Relaxed point defects in BaCa2RuO5 (Immm)

Each is one defect in a periodic cell, named by the atoms that it adds and removes. Nearby atoms may have rearranged, and its site needn't be the most stable one. Unless it was free, the lattice is the bulk crystal's, which may come from another functional.

One O vacancy (Ba10Ca20O49Ru10, net moment 0.2 μB), relaxed in r2SCAN:
89
Lattice="-9.6792 -2.9013 -5.5642 19.3583 0 0 -19.3583 -17.408 -11.1282" pbc="T T T"
Ba -17.422 -20.278 -16.671
O -7.743 -18.793 -15.254
O -23.252 -18.771 -15.182
O -19.382 -18.761 -15.187
O -15.463 -18.761 -15.187
O -11.593 -18.771 -15.182
Ca -21.313 -17.41 -14.329
Ca -17.422 -17.406 -14.339
Ca -13.532 -17.41 -14.329
Ca -9.653 -17.41 -14.323
Ca -5.834 -17.41 -14.323
O -21.294 -15.881 -12.606
O -17.422 -15.858 -12.647
O -13.551 -15.881 -12.606
O -9.702 -15.878 -12.612
O -5.785 -15.878 -12.612
Ba -19.368 -17.41 -11.147
Ba -15.477 -17.41 -11.147
O -19.354 -14.507 -11.128
Ru -17.422 -14.507 -11.128
O -15.491 -14.507 -11.128
Ru -13.559 -14.507 -11.128
O -11.625 -14.507 -11.128
Ru -9.693 -14.507 -11.128
O -7.743 -14.507 -11.128
Ru -5.793 -14.507 -11.128
O -3.862 -14.507 -11.128
Ru -1.928 -14.507 -11.128
Ba -15.477 -11.603 -11.11
Ba -0.01 -11.603 -11.11
O -13.551 -13.133 -9.65
O -1.935 -13.133 -9.65
O -13.503 -10.075 -9.656
O -9.513 -10.067 -9.655
O -5.974 -10.067 -9.655
O -1.984 -10.075 -9.656
O 1.936 -13.155 -9.61
O -9.702 -13.135 -9.644
O -5.785 -13.135 -9.644
O 1.936 -10.055 -9.607
Ca -11.555 -8.695 -8.797
Ca -3.932 -8.695 -8.797
Ca 0.015 -8.706 -8.773
Ca 3.856 -8.706 -8.773
Ca -7.743 -8.689 -8.702
Ca -13.532 -11.603 -7.927
Ca -9.653 -11.603 -7.933
Ca -5.834 -11.603 -7.933
Ca -1.954 -11.603 -7.927
Ca 1.936 -11.607 -7.917
O -0.023 -10.252 -7.069
O 3.895 -10.252 -7.069
O -11.593 -10.242 -7.074
O -3.894 -10.242 -7.074
O -11.643 -7.161 -7.062
O -3.844 -7.161 -7.062
O 0.146 -7.17 -7.078
O 3.726 -7.17 -7.078
O -7.743 -10.22 -7.002
O -7.743 -7.188 -6.997
Ba -1.906 -8.68 -5.583
Ba 1.936 -8.735 -5.586
Ba 5.777 -8.68 -5.583
Ru -7.743 -5.803 -5.564
O -5.788 -5.803 -5.564
Ru -3.83 -5.803 -5.564
O -1.862 -5.803 -5.564
Ru 0.249 -5.803 -5.564
Ru 3.623 -5.803 -5.564
O 5.734 -5.803 -5.564
Ru 7.701 -5.803 -5.564
O 9.66 -5.803 -5.564
Ba -1.906 -2.925 -5.545
Ba 5.777 -2.925 -5.545
O -3.844 -4.444 -4.067
O 0.146 -4.436 -4.051
O 3.726 -4.436 -4.051
O 7.715 -4.444 -4.067
O 11.615 -4.417 -4.131
Ca 0.015 -2.899 -2.355
Ca 3.856 -2.899 -2.355
Ca 11.615 -2.916 -2.426
Ca -3.932 -2.91 -2.332
Ca 7.803 -2.91 -2.332
O 1.936 -1.55 -1.521
O -1.984 -1.53 -1.473
O 5.856 -1.53 -1.473
O 9.845 -1.539 -1.473
O 13.385 -1.539 -1.473
